Orthorhombic Hf3Ga3Al4Tl2 from first principles

This crystal was built from HfGaAl2 (I4/mmm; itself a constructed crystal) by replacing 33.3% of the Al by Tl in an ordered pattern.

The geometry is from r2SCAN (VASP, 450 eV cutoff) under symmetry constraints. Values from PBEsol (GPAW), the machine-learned potential SevenNet-0 and BEEF-vdW (VASP) follow a separate relaxation.

Computing times, on virtual CPUs of a shared Intel Xeon server
Method | k-points | One run
r2SCAN (VASP) | 7×7×7 | not given
PBEsol (GPAW) | 7×7×7 | 2.8 min on 8 CPUs
BEEF-vdW (VASP) | 7×7×7 | not given
SevenNet-0 | n/a | under 1 s on 1 CPU
One run is the wall time to compute the 12-atom cell from scratch, at fixed geometry with those k-points, plus any analysis of its bands, orbitals and charges, which differs between methods.

BEEF-vdW is a GGA with nonlocal correlation for dispersion forces, fitted with surface chemistry in mind. The density of states is a broadened average over interpolated bands, and can be 20% or more from the value at the Fermi level itself.

The crystal is orthorhombic (F222). Its primitive cell in extended XYZ format, in Å:
12
Lattice="-1.9754 -1.9754 4.6715 1.9754 1.9754 4.6715 -3.963 7.9138 0" pbc="T T T"
Al -0.002 1.977 2.336
Al -0.002 1.977 7.007
Al -4.037 6.012 7.007
Al -1.906 3.881 2.336
Tl -3.933 5.909 2.336
Tl -2.009 3.985 7.007
Ga 0.016 3.934 4.672
Ga -0.02 0.02 4.672
Ga -3.959 3.959 4.672
Hf 1.956 1.995 4.672
Hf -1.984 5.934 4.672
Hf -1.96 1.96 4.672

Method | Formation energy (eV/atom) | Volume per atom (Å³) | Density of states within 0.4 eV of E_F (states/eV per atom)
r2SCAN | −0.242 | 18.27 | 0.27
PBEsol | −0.283 | 18.12 | 0.29
SevenNet-0 | −0.157 | 18.78 | n/a
BEEF-vdW | −0.156 | 18.88 | 0.31

It has no band gap in r2SCAN, and the states at the Fermi level are mainly Hf d.

At 0 K, SevenNet-0 finds a vibration that is very soft or unstable. Its r2SCAN energy of mixing from HfGaAl2 and HfGaTl2 in the I4/mmm structure is +24 meV/atom.